Relaxed point defects in Li2TaNbO6 (R3)

Each is one defect in a periodic cell, named by the atoms that it adds and removes. Nearby atoms may have rearranged, and its site needn't be the most stable one. Unless it was free, the lattice is the bulk crystal's, which may come from another functional.

One interstitial H atom (HLi8Nb4O24Ta4, net moment 1 μB), relaxed in r2SCAN with the lattice free:
41
Lattice="5.1252 2.9711 -4.6187 -0.009 5.9229 4.5966 5.1927 -3.0203 4.6623" pbc="T T T"
Li 5.04 2.904 -4.47
Nb 5.172 2.922 -1.585
O 6.129 1.616 -0.658
O 3.467 2.715 -0.735
O 5.774 4.471 -0.675
Li 7.722 4.41 0.064
Ta 2.597 1.472 0.683
Ta 7.759 1.458 0.728
Ta 5.168 5.904 0.678
O 1.884 3.025 1.544
O 6.73 0.138 1.643
O 1.584 0.169 1.649
O 4.214 1.336 1.624
O 7.077 2.987 1.629
O 4.11 4.608 1.601
O 6.776 5.7 1.628
O 4.513 7.464 1.576
O 9.378 1.227 1.662
Li 5.181 2.987 2.337
Nb 5.079 0.032 2.929
Nb 2.587 4.399 2.997
Nb 7.747 4.385 3.043
O 6.15 -1.546 3.91
O 3.496 -0.261 3.941
O 3.569 3.091 3.923
O 0.915 4.202 3.909
O 6.081 4.212 3.927
O 3.204 5.924 3.95
O 5.85 1.541 3.994
O 8.732 3.079 3.971
O 8.364 5.929 3.959
Li 7.74 1.385 4.611
Li 5.145 5.832 4.61
Ta 5.188 2.88 5.301
O 4.145 1.592 6.246
O 4.498 4.449 6.192
O 6.775 2.803 6.381
Li 7.846 4.495 6.759
Li 5.183 -0.044 6.905
Li 2.616 4.395 6.866
H 6.248 3.702 7.794
